Relaxed structures from a DFT study of interstitial O near the interface of amorphous Al2O3 on amorphous InGaZn4O7

They can include metastable forms and reference structures, such as a clean host or a free molecule. Learned potentials proposed many of the starting structures, and made any amorphous part.

A periodic cell (Al52Ga11In11O156Zn44, charge -2), relaxed in r2SCAN:
274
Lattice="11 0 0 0 11 0 0 0 25.5228" pbc="T T T"
Zn 0.713 1.398 0.09
Zn 3.48 4.433 0.1
O 8.517 7.658 0.206
Ga 6.605 0.63 0.315
O 5.477 4.439 0.422
Al 10.606 4.623 0.369
Zn 2.209 6.993 0.399
Zn 5.09 8.899 0.426
Zn 10.476 7.869 0.488
O 7.101 9.807 0.52
In 7.316 5.772 0.561
O 3.142 8.85 0.784
Zn 8.659 2.303 1.336
O 4.04 1.816 1.442
O 5.986 7.316 1.435
O 2.921 5.639 1.504
O 10.541 1.615 1.761
O 6.89 1.399 2.016
O 7.801 4.005 2.049
O 0.828 7.621 2.135
In 7.737 8.5 2.081
In 5.7 3.204 2.181
O 10.798 4.533 2.173
Zn 4.469 6.532 2.326
Zn 1.307 5.739 2.627
Zn 2.341 8.9 2.602
Zn 10.707 10.943 2.663
Ga 3.133 0.997 2.808
O 8.725 6.78 2.858
O 9.539 9.455 2.919
O 1.702 10.739 2.916
Zn 0.376 2.801 3.131
O 4.907 4.923 3.322
Zn 10.421 7.726 3.541
In 8.969 4.843 3.604
O 3.793 7.932 3.607
O 4.405 0.025 3.734
Zn 6.344 0.63 3.724
O 2.252 2.465 3.66
O 6.958 9.619 3.652
O 5.494 2.522 4.332
Zn 5.261 8.99 4.385
O 1.964 5.474 4.477
In 3.483 3.867 4.588
Ga 8.685 10.062 4.572
O 10.331 0.224 4.742
O 10.245 3.373 4.701
Zn 5.785 5.785 4.809
O 0.965 8.454 4.83
Zn 1.122 10.425 4.955
Zn 2.629 7.314 5.059
O 10.014 6.322 5.164
O 7.696 0.488 5.311
O 7.599 5.017 5.263
Zn 4.295 0.579 5.593
O 6.402 7.405 5.577
In 0.405 4.822 5.779
O 8.976 8.693 5.795
Zn 9.467 1.617 5.866
Ga 8.192 6.887 5.871
O 2.441 0.231 6.14
In 6.474 3.254 6.129
O 4.671 4.669 6.072
O 5.041 9.788 6.16
In 10.829 7.99 6.574
O 1.842 3.553 6.668
O 3.298 7.714 6.827
Zn 6.638 10.827 6.83
O 5.391 1.483 6.984
Zn 1.531 1.631 7.009
O 8.231 2.487 7.125
Zn 5.373 8.163 7.194
Zn 2.862 9.611 7.345
O 0.628 6.179 7.464
O 10.725 1.461 7.602
O 8.737 6.903 7.734
O 0.868 9.368 7.666
Zn 4.708 5.146 7.942
O 6.282 4.062 8.182
Zn 2.369 6.831 8.245
O 6.766 9.675 8.388
Zn 4.264 1.185 8.528
Zn 9.734 2.873 8.528
Ga 2.01 3.83 8.515
O 5.619 6.787 8.525
Zn 0.086 10.822 8.63
Zn 7.019 2.368 8.749
Zn 7.338 5.649 8.793
O 2.593 2.109 8.891
Zn 10.281 5.745 8.923
O 3.876 10.303 8.898
O 3.157 5.113 9.119
In 8.337 8.532 9.088
O 8.826 4.49 9.335
O 0.431 3.997 9.419
O 9.528 10.136 9.686
O 5.712 1.42 9.9
O 2.482 7.66 9.932
Zn 5.714 10.25 10.048
O 8.58 2.056 10.062
O 10.495 7.116 10.279
O 1.184 10.974 10.27
O 7.557 7.112 10.406
Zn 5.544 7.293 10.384
In 2.866 9.612 10.653
Ga 8.578 0.38 10.802
In 2.168 1.707 10.973
Ga 8.444 3.697 11.085
Ga 1.132 7.247 11.076
Zn 3.494 5.13 11.187
O 4.797 8.862 11.241
O 6.625 3.914 11.346
O 7.182 10.389 11.345
Ga 5.431 2.484 11.366
Zn 0.424 4.411 11.368
Zn 10.796 9.968 11.392
O 3.732 3.204 11.52
Zn 9.008 6.957 11.705
O 3.522 0.32 11.782
O 9.619 4.942 11.848
O 4.963 6.152 11.941
O 1.213 8.812 12.037
O 1.732 5.754 12.079
O 9.794 0.422 12.17
O 0.736 2.668 12.153
O 9.407 8.65 12.645
Zn 6.49 5.313 12.771
O 8.469 2.65 12.885
Zn 4.739 7.861 12.967
Zn 7.737 9.579 13.008
O 5.652 1.628 13.11
Ga 10.193 1.981 13.109
Al 4.138 0.536 13.39
O 8.017 6.239 13.617
Zn 0.022 8.573 13.68
Zn 9.687 5.3 13.802
O 3.033 7.534 13.901
Zn 4.312 3.26 14.034
Al 2.034 6.067 14.045
Ga 7.121 2.42 14.11
Zn 1.569 2.703 14.143
O 6.344 8.325 14.095
O 3.187 1.664 14.242
O 6.181 4.069 14.326
O 2.736 4.422 14.255
O 0.255 6.678 14.263
O 4.236 9.995 14.319
O 0.194 1.266 14.42
O 10.566 3.755 14.396
O 7.213 10.631 14.604
O 1.24 9.636 14.791
Al 2.86 8.942 14.945
Al 7.57 7.32 14.975
Al 5.784 9.764 15.26
Al 0.376 10.996 15.533
O 7.791 1.882 15.765
O 9.029 7.843 15.855
O 9.723 10.431 15.945
Al 8.128 0.175 15.98
O 4.347 5.664 16.038
O 1.859 6 16.03
O 4.588 3.211 16.15
Al 10.774 3.766 16.121
Al 5.899 4.761 16.053
Al 0.233 6.711 16.094
Al 2.982 4.388 16.175
O 6.817 6.362 16.222
O 1.505 3.224 16.274
O 5.328 0.153 16.562
O 10.12 5.422 16.591
O 3.175 8.493 16.601
O 6.341 8.883 16.695
O 0.963 0.483 17.035
O 7.397 4.14 16.957
Al 9.747 8.977 16.966
Al 4.836 1.765 17.134
O 0.355 8.216 17.071
O 9.854 2.843 17.23
Al 3.479 6.444 17.434
Al 7.958 2.527 17.536
Al 8.538 5.366 17.52
Al 1.632 1.955 17.552
O 7.737 10.986 17.721
Al 6.401 7.443 17.797
Al 1.948 8.723 17.877
O 3.299 1.517 17.987
O 3.067 4.675 17.969
Al 6.074 10.235 17.996
O 6.167 2.318 18.225
O 5.006 6.536 18.442
O 7.759 6.575 18.563
O 2.395 7.206 18.61
O 9.517 9.443 18.662
O 1.086 2.89 18.939
O 2.242 10.087 18.935
O 9.158 4.551 19.049
O 8.788 1.879 19.087
Al 10.199 3.059 19.104
O 5.993 8.794 19.073
Al 8.951 0.124 19.262
O 5.113 0.121 19.364
Al 3.351 0.393 19.387
Al 2.513 4.144 19.555
Al 5.729 3.007 19.781
O 6.448 4.607 20.037
O 1.11 5.286 20.043
Al 10.047 8.501 20.048
Al 8.203 5.605 20.134
Al 5.196 5.851 20.068
O 3.922 2.979 20.165
O 0.77 8.441 20.186
O 10.698 0.266 20.302
Al 2.017 6.944 20.326
O 9.403 6.967 20.397
Al 1.213 10.176 20.546
O 3.573 5.48 20.608
Al 5.063 8.549 20.561
O 7.767 10.762 20.555
Al 6.129 0.258 20.928
O 10.482 3.058 20.928
O 3.348 8.226 20.941
O 2.513 0.407 20.97
O 5.883 1.974 21.221
O 5.899 7.069 21.154
Al 0.509 4.399 21.427
O 9.512 9.143 21.608
Al 10.68 1.471 21.696
O 5.306 9.884 21.658
Al 4.255 2.535 21.936
O 8.427 5.53 21.947
O 2.125 3.787 22.024
O 1.834 6.603 22.115
Al 9.074 7.282 22.138
Al 8.436 10.436 22.245
O 9.174 1.086 22.501
Al 3.289 5.257 22.511
O 0.921 10.086 22.467
Al 3.017 7.968 22.731
Al 2.269 0.342 22.856
O 0.972 1.701 22.942
O 4.665 4.001 22.855
O 6.844 0.169 23.015
O 3.914 1.157 23.029
O 10.763 4.812 22.993
O 7.676 7.828 23.009
O 4.244 6.722 23.115
Al 6.031 7.041 23.068
O 10.46 7.472 23.253
O 7.617 3.329 23.35
Al 8.84 4.619 23.373
O 3.324 9.67 23.407
Al 5.112 10.265 23.426
Al 10.636 9.265 23.456
Al 7.835 1.619 23.58
Al 0.822 6.339 23.666
Al 1.552 3.35 23.776
O 8.994 9.854 23.892
O 6.614 5.63 24.037
Al 5.984 3.89 24.134
O 2.244 5.118 24.084
O 5.807 8.65 24.112
O 1.952 7.809 24.204
Al 7.705 8.82 24.558
O 5.729 2.182 24.766
O 2.909 2.819 24.805
O 2.195 0.34 24.944
Al 2.146 9.52 24.94
Al 3.993 1.461 25.06
O 0.342 3.229 25.136
O 8.264 1.337 25.248
O 9.01 4.785 25.156
O 0.32 9.453 25.161
O 4.941 10.884 25.167
O 0.325 6.16 25.449

A periodic cell (Al52Ga11In11O156Zn44, charge -1, net moment 1 μB), relaxed in r2SCAN:
274
Lattice="11 0 0 0 11 0 0 0 25.5228" pbc="T T T"
Al 3.646 1.364 0.015
Zn 3.633 4.427 0.04
O 5.598 3.751 0.137
Zn 0.567 1.333 0.184
O 4.157 6.359 0.248
O 8.604 7.707 0.161
Al 10.685 4.571 0.348
Zn 4.96 8.243 0.306
Zn 2.258 6.791 0.363
Ga 6.678 0.491 0.502
Zn 10.547 7.9 0.468
O 7.195 9.781 0.558
In 7.57 5.822 0.657
O 3.192 8.92 0.818
Zn 8.625 2.343 1.393
O 2.708 5.242 1.637
O 6.18 7.201 1.591
O 3.959 1.849 1.691
O 10.438 1.58 1.815
O 6.907 1.369 2.112
O 7.771 4.031 2.061
O 10.768 4.455 2.148
O 0.859 7.618 2.097
In 7.789 8.494 2.12
In 5.723 3.178 2.241
Zn 4.404 6.433 2.265
Zn 2.385 8.881 2.597
Zn 1.18 5.747 2.685
O 8.851 6.688 2.671
Zn 10.711 10.933 2.783
Ga 3.06 0.945 3.034
O 9.551 9.418 2.978
O 1.672 10.675 3.045
Zn 0.339 2.784 3.17
O 4.893 4.871 3.282
Zn 10.453 7.707 3.539
In 8.96 4.836 3.644
O 3.807 7.84 3.589
O 6.964 9.612 3.672
Zn 6.318 0.618 3.839
O 2.162 2.415 3.813
O 4.397 10.975 3.828
O 5.51 2.508 4.354
Zn 5.274 8.924 4.399
O 1.904 5.464 4.503
In 3.426 3.877 4.582
Ga 8.659 10.036 4.622
O 10.206 3.363 4.72
O 10.306 0.189 4.804
Zn 5.753 5.761 4.78
O 0.924 8.38 4.852
Zn 2.617 7.295 5.064
Zn 1.064 10.336 5.105
O 9.954 6.294 5.152
O 7.559 5.006 5.259
O 7.686 0.463 5.372
O 6.364 7.373 5.567
Zn 4.286 0.495 5.7
In 0.362 4.801 5.816
O 8.927 8.657 5.827
Zn 9.44 1.594 5.913
Ga 8.139 6.859 5.919
O 4.635 4.669 6.049
In 6.447 3.239 6.149
O 2.427 0.205 6.194
O 5.082 9.738 6.178
In 10.77 7.945 6.602
O 1.819 3.556 6.691
O 3.259 7.714 6.835
Zn 6.646 10.792 6.894
O 5.391 1.456 7.022
Zn 1.52 1.632 7.016
O 8.21 2.498 7.141
Zn 5.341 8.136 7.219
Zn 2.799 9.58 7.422
O 0.585 6.162 7.482
O 10.71 1.473 7.611
O 0.789 9.421 7.577
O 8.71 6.88 7.756
Zn 4.67 5.128 7.93
O 6.239 4.046 8.184
Zn 2.348 6.795 8.244
O 6.762 9.642 8.439
Zn 9.711 2.87 8.545
Ga 1.982 3.819 8.539
O 5.585 6.761 8.531
Zn 4.243 1.175 8.56
Zn 0.051 10.832 8.643
Zn 6.993 2.356 8.763
Zn 7.295 5.627 8.827
O 2.574 2.103 8.906
O 3.854 10.291 8.918
Zn 10.244 5.728 8.957
O 3.132 5.109 9.127
In 8.342 8.509 9.137
O 8.79 4.478 9.344
O 0.401 3.994 9.433
O 9.512 10.137 9.704
O 5.693 1.404 9.919
O 2.409 7.694 9.895
O 8.558 2.046 10.066
Zn 5.702 10.236 10.073
O 10.441 7.142 10.27
O 1.169 10.966 10.267
O 7.523 7.088 10.426
Zn 5.515 7.283 10.387
In 2.849 9.607 10.684
Ga 8.558 0.379 10.82
In 2.148 1.696 10.984
Ga 8.423 3.684 11.096
Ga 1.086 7.258 11.063
Zn 3.472 5.116 11.201
O 6.603 3.909 11.341
O 4.774 8.849 11.25
Ga 5.412 2.477 11.375
Zn 0.409 4.402 11.381
Zn 10.781 9.98 11.404
O 7.165 10.39 11.367
O 3.712 3.193 11.529
Zn 8.975 6.955 11.731
O 3.494 0.313 11.812
O 9.604 4.939 11.84
O 4.939 6.143 11.942
O 1.191 8.811 12.043
O 1.706 5.763 12.054
O 9.78 0.429 12.183
O 0.729 2.665 12.166
O 9.393 8.653 12.653
Zn 6.471 5.309 12.762
O 8.454 2.646 12.877
Zn 4.739 7.848 12.977
Zn 7.733 9.585 13.021
O 5.636 1.631 13.121
Ga 10.182 1.987 13.126
Al 4.127 0.533 13.412
O 8 6.236 13.604
Zn 0.009 8.585 13.687
Zn 9.664 5.284 13.79
O 3.011 7.531 13.87
Zn 4.308 3.266 14.03
Al 2.005 6.069 14.014
Ga 7.111 2.425 14.106
Zn 1.573 2.688 14.141
O 6.339 8.325 14.105
O 2.725 4.426 14.222
O 0.218 6.672 14.221
O 3.194 1.661 14.286
O 6.184 4.077 14.323
O 4.23 9.987 14.333
O 0.198 1.252 14.417
O 10.527 3.735 14.39
O 7.204 10.642 14.605
O 1.239 9.626 14.824
Al 2.859 8.92 14.934
Al 7.572 7.315 14.966
Al 5.786 9.762 15.262
Al 0.369 10.997 15.548
O 7.798 1.893 15.757
O 9.051 7.821 15.832
O 9.713 10.42 15.946
Al 8.128 0.184 15.973
Al 5.895 4.776 16.046
O 4.344 5.691 15.997
O 1.819 6.003 15.976
Al 0.187 6.712 16.049
O 4.589 3.242 16.139
Al 10.759 3.77 16.11
Al 2.963 4.429 16.135
O 6.817 6.375 16.225
O 1.494 3.246 16.252
O 5.322 0.156 16.564
O 10.107 5.417 16.588
O 3.187 8.42 16.581
O 6.38 8.905 16.702
O 7.395 4.153 16.972
Al 9.733 8.964 16.961
O 0.912 0.525 17.054
Al 4.834 1.785 17.099
O 0.337 8.195 17.06
O 9.847 2.859 17.239
Al 3.511 6.484 17.4
Al 1.621 1.988 17.529
Al 7.957 2.528 17.524
Al 8.545 5.367 17.537
O 7.738 0.025 17.721
Al 6.42 7.459 17.794
Al 1.93 8.66 17.831
O 3.29 1.53 17.942
O 3.065 4.719 17.922
Al 6.083 10.253 17.994
O 6.163 2.329 18.197
O 5.027 6.544 18.423
O 7.784 6.604 18.564
O 2.422 7.194 18.613
O 9.475 9.429 18.657
O 2.231 10.044 18.838
O 1.092 2.932 18.918
O 8.781 1.902 19.098
Al 10.197 3.07 19.102
O 9.166 4.571 19.087
O 5.975 8.815 19.075
Al 8.94 0.14 19.245
Al 3.34 0.348 19.269
O 5.098 0.128 19.36
Al 2.514 4.181 19.488
Al 5.744 3.078 19.723
O 6.457 4.677 20.041
Al 10.009 8.492 20.043
O 3.946 3.091 20.097
O 1.133 5.291 20.058
Al 5.196 5.919 20.07
O 0.736 8.413 20.12
Al 8.184 5.623 20.152
O 10.683 0.252 20.257
Al 2.026 6.961 20.324
Al 1.19 10.141 20.427
O 9.363 6.973 20.454
O 3.568 5.57 20.617
Al 5.043 8.633 20.576
O 7.755 10.797 20.555
O 2.451 0.418 20.804
Al 6.111 0.332 20.92
O 10.531 3.028 20.935
O 3.307 8.341 20.962
O 5.908 2.065 21.159
O 5.879 7.144 21.166
Al 0.569 4.362 21.419
O 9.522 9.172 21.615
Al 10.753 1.431 21.668
O 5.315 9.947 21.697
Al 4.249 2.628 21.853
O 2.192 3.749 22.019
O 8.353 5.566 22.02
O 1.826 6.653 22.122
Al 9.034 7.311 22.177
Al 8.424 10.466 22.224
O 0.962 10.053 22.362
O 9.242 1.118 22.508
Al 3.283 5.337 22.501
Al 2.358 0.311 22.607
Al 2.961 8.072 22.748
O 3.966 1.141 22.778
O 4.718 4.088 22.804
O 1.071 1.616 22.933
O 10.767 4.822 22.942
O 6.852 0.306 22.985
O 7.636 7.956 23
O 4.222 6.839 23.088
Al 5.992 7.207 23.076
Al 8.948 4.59 23.33
O 10.44 7.492 23.268
O 7.568 3.374 23.354
Al 10.644 9.299 23.398
Al 5.083 10.518 23.435
Al 7.912 1.657 23.539
O 3.272 9.827 23.493
Al 0.819 6.356 23.65
Al 1.662 3.274 23.778
O 8.999 9.934 23.877
Al 6.054 4.189 23.994
O 2.232 5.087 24.045
O 6.549 5.86 24.197
O 1.94 7.853 24.238
O 5.768 8.823 24.163
Al 7.739 8.883 24.579
O 3.055 2.771 24.749
Al 2.135 9.55 25.04
O 5.082 0.423 25.078
O 0.401 3.161 25.099
O 9.077 4.725 25.118
O 0.308 9.539 25.107
O 8.04 1.501 25.262
O 2.186 0.345 25.435
O 0.347 6.138 25.431

A periodic cell (Al52Ga11In11O156Zn44, charge -1, net moment 1 μB), relaxed in r2SCAN:
274
Lattice="11 0 0 0 11 0 0 0 25.5228" pbc="T T T"
Zn 0.726 1.457 0.107
Zn 3.357 4.352 0.196
Al 10.527 4.651 0.332
Zn 2.316 6.909 0.281
O 8.568 7.688 0.263
Ga 6.587 0.526 0.41
O 5.391 4.319 0.413
Zn 5.067 8.84 0.355
Zn 10.523 7.869 0.51
O 7.066 9.741 0.549
In 7.375 5.756 0.827
O 3.146 8.832 0.769
O 5.883 7.274 1.338
Zn 8.643 2.215 1.411
O 3.93 1.786 1.512
O 2.886 5.637 1.54
O 10.507 1.553 1.792
O 6.828 1.304 2.077
O 7.741 3.846 2.096
In 7.694 8.46 2.113
O 10.709 4.536 2.154
O 0.766 7.625 2.181
In 5.644 3.109 2.268
Zn 4.439 6.518 2.37
Zn 1.234 5.736 2.591
Zn 2.341 8.864 2.578
O 8.259 6.51 2.684
Zn 10.672 10.873 2.69
Ga 3.057 0.96 2.893
O 9.511 9.34 2.97
O 1.656 10.676 2.96
Zn 0.322 2.796 3.124
O 4.88 4.879 3.321
In 8.902 4.774 3.639
O 3.763 7.911 3.626
O 2.181 2.446 3.708
Zn 10.52 7.773 3.678
O 6.927 9.579 3.674
Zn 6.286 0.578 3.803
O 4.351 10.987 3.779
O 5.438 2.481 4.379
Zn 5.229 8.952 4.43
O 1.917 5.481 4.452
In 3.412 3.864 4.63
Ga 8.641 10.034 4.6
O 10.282 0.184 4.744
O 10.213 3.356 4.716
Zn 5.773 5.745 4.811
O 9.93 6.324 4.992
O 0.95 8.444 4.951
Zn 1.088 10.414 5.004
Zn 2.606 7.298 5.092
O 7.659 0.457 5.337
O 7.571 4.982 5.325
Zn 4.266 0.554 5.641
O 6.369 7.379 5.579
In 0.359 4.843 5.747
O 8.948 8.665 5.805
Zn 9.437 1.589 5.888
Ga 8.152 6.868 5.892
O 4.637 4.663 6.077
O 2.411 0.223 6.167
In 6.431 3.232 6.169
O 5.033 9.773 6.187
O 1.817 3.573 6.644
In 10.765 8.024 6.684
O 3.286 7.711 6.846
Zn 6.617 10.817 6.881
O 5.369 1.464 7.012
Zn 1.516 1.647 7.008
O 8.198 2.459 7.139
Zn 5.361 8.156 7.225
O 0.576 6.18 7.419
Zn 2.835 9.602 7.386
O 10.706 1.47 7.59
O 8.762 6.912 7.728
O 0.848 9.393 7.717
Zn 4.681 5.141 7.951
O 6.242 4.043 8.205
Zn 2.338 6.82 8.242
O 6.752 9.637 8.409
Zn 9.709 2.873 8.526
Ga 1.984 3.835 8.5
O 5.613 6.767 8.534
Zn 4.242 1.19 8.562
Zn 0.073 10.863 8.662
Zn 7.006 2.36 8.778
Zn 7.303 5.63 8.829
O 2.565 2.116 8.877
Zn 10.252 5.734 8.931
O 3.861 10.306 8.916
O 3.122 5.122 9.111
In 8.337 8.528 9.139
O 8.796 4.484 9.329
O 0.402 4.012 9.396
O 9.517 10.152 9.695
O 5.701 1.41 9.919
O 2.451 7.677 9.913
O 8.575 2.058 10.071
Zn 5.699 10.246 10.066
O 10.464 7.139 10.25
O 1.176 10.994 10.289
O 7.541 7.093 10.417
Zn 5.524 7.292 10.389
In 2.852 9.616 10.674
Ga 8.566 0.387 10.82
In 2.171 1.716 10.978
Ga 8.436 3.697 11.096
Ga 1.102 7.262 11.058
Zn 3.478 5.134 11.194
O 4.782 8.858 11.247
O 6.616 3.922 11.341
O 7.18 10.373 11.344
Ga 5.424 2.492 11.374
Zn 0.419 4.414 11.354
Zn 10.788 9.993 11.408
O 3.722 3.208 11.495
Zn 8.996 6.958 11.718
O 3.518 0.325 11.795
O 9.617 4.952 11.832
O 4.951 6.151 11.941
O 1.199 8.818 12.029
O 0.735 2.681 12.145
O 1.713 5.769 12.057
O 9.777 0.434 12.19
O 9.406 8.657 12.636
Zn 6.484 5.322 12.767
O 8.469 2.665 12.883
Zn 4.746 7.86 12.975
Zn 7.743 9.586 13.014
O 5.656 1.64 13.114
Ga 10.197 2.001 13.117
Al 4.142 0.546 13.4
O 8.02 6.247 13.607
Zn 0.018 8.588 13.678
Zn 9.689 5.303 13.789
O 3.026 7.551 13.879
Al 2.023 6.086 14.015
Ga 7.127 2.434 14.113
Zn 1.586 2.718 14.129
Zn 4.331 3.272 14.054
O 6.349 8.326 14.102
O 2.756 4.449 14.223
O 0.238 6.688 14.232
O 3.204 1.682 14.258
O 6.196 4.086 14.325
O 4.241 10.004 14.325
O 0.22 1.269 14.402
O 10.562 3.752 14.376
O 7.227 10.634 14.605
O 1.244 9.635 14.797
Al 2.866 8.945 14.939
Al 7.591 7.33 14.968
Al 5.793 9.773 15.256
Al 0.386 0.007 15.526
O 7.792 1.892 15.767
O 9.056 7.86 15.842
Al 8.138 0.188 15.979
O 4.378 5.718 16.005
O 1.85 6.027 15.98
O 9.735 10.447 15.953
Al 10.78 3.78 16.1
Al 2.987 4.451 16.135
Al 5.911 4.778 16.053
Al 0.218 6.73 16.064
O 4.609 3.25 16.157
O 1.52 3.258 16.24
O 6.884 6.364 16.241
O 5.352 0.175 16.551
O 10.116 5.432 16.564
O 3.189 8.483 16.598
O 6.34 8.889 16.695
O 0.979 0.5 17.023
O 7.395 4.141 16.964
Al 9.759 8.992 16.969
Al 4.859 1.79 17.128
O 0.361 8.221 17.072
O 9.871 2.841 17.206
Al 3.523 6.514 17.407
Al 1.652 1.98 17.504
Al 7.969 2.538 17.54
Al 8.529 5.388 17.492
O 7.75 10.991 17.722
Al 6.448 7.466 17.808
O 3.086 4.75 17.911
Al 1.948 8.73 17.867
O 3.308 1.524 17.953
Al 6.085 10.246 17.981
O 6.177 2.328 18.248
O 5.044 6.569 18.436
O 7.79 6.585 18.583
O 2.427 7.232 18.611
O 9.517 9.436 18.674
O 1.115 2.931 18.885
O 2.223 10.097 18.929
O 9.182 4.549 19.017
O 8.818 1.885 19.076
Al 10.227 3.064 19.069
O 6.056 8.819 19.083
O 5.094 0.11 19.334
Al 8.953 0.129 19.256
Al 3.339 0.404 19.35
Al 2.541 4.184 19.46
Al 5.708 3.048 19.79
O 3.898 3.052 20.071
O 6.477 4.634 20.064
O 1.184 5.287 20.052
Al 8.252 5.576 20.13
Al 5.246 5.902 20.068
Al 10.051 8.488 20.057
O 0.778 8.44 20.212
O 10.692 0.256 20.313
Al 2.081 6.958 20.327
O 9.438 6.936 20.419
Al 1.214 10.182 20.537
O 3.627 5.544 20.607
Al 5.104 8.605 20.558
O 7.755 10.826 20.564
Al 6.098 0.328 20.878
O 10.544 3.049 20.888
O 3.39 8.283 20.936
O 2.517 0.444 20.954
O 5.756 2.003 21.217
O 5.945 7.123 21.175
Al 0.625 4.332 21.396
O 9.462 9.127 21.61
Al 10.689 1.482 21.685
O 5.333 9.946 21.655
Al 4.022 2.63 21.887
O 2.286 3.699 22.025
O 8.515 5.455 21.965
O 1.925 6.629 22.115
Al 9.128 7.233 22.153
Al 8.422 10.466 22.232
O 9.191 1.108 22.513
Al 3.333 5.312 22.515
O 0.927 10.098 22.467
Al 3.053 8.019 22.719
Al 2.26 0.373 22.832
O 4.643 4.038 22.827
O 0.954 1.713 22.948
O 0.137 4.744 23.011
O 6.839 0.245 23.052
O 3.858 1.241 23.071
O 4.287 6.782 23.143
Al 6.042 7.095 23.066
O 7.753 7.679 23.125
O 10.518 7.465 23.226
O 7.386 3.272 23.424
Al 10.636 9.262 23.445
O 3.342 9.721 23.415
Al 5.131 10.348 23.407
Al 8.195 4.823 23.532
Al 7.892 1.62 23.588
Al 0.876 6.328 23.634
Al 1.426 3.451 23.768
O 8.976 9.859 23.878
O 6.602 5.589 24.038
Al 5.812 3.899 24.133
O 2.367 5.17 24.127
O 5.862 8.718 24.058
O 1.972 7.84 24.184
Al 7.748 8.789 24.588
O 2.709 2.8 24.891
Al 2.131 9.518 24.942
O 2.191 0.328 25.026
O 5.466 2.315 24.991
O 0.313 9.456 25.148
Al 3.783 1.424 25.154
O 0.213 3.226 25.15
O 8.91 4.847 25.16
O 4.955 10.966 25.151
O 8.126 1.36 25.288
O 0.345 6.15 25.436
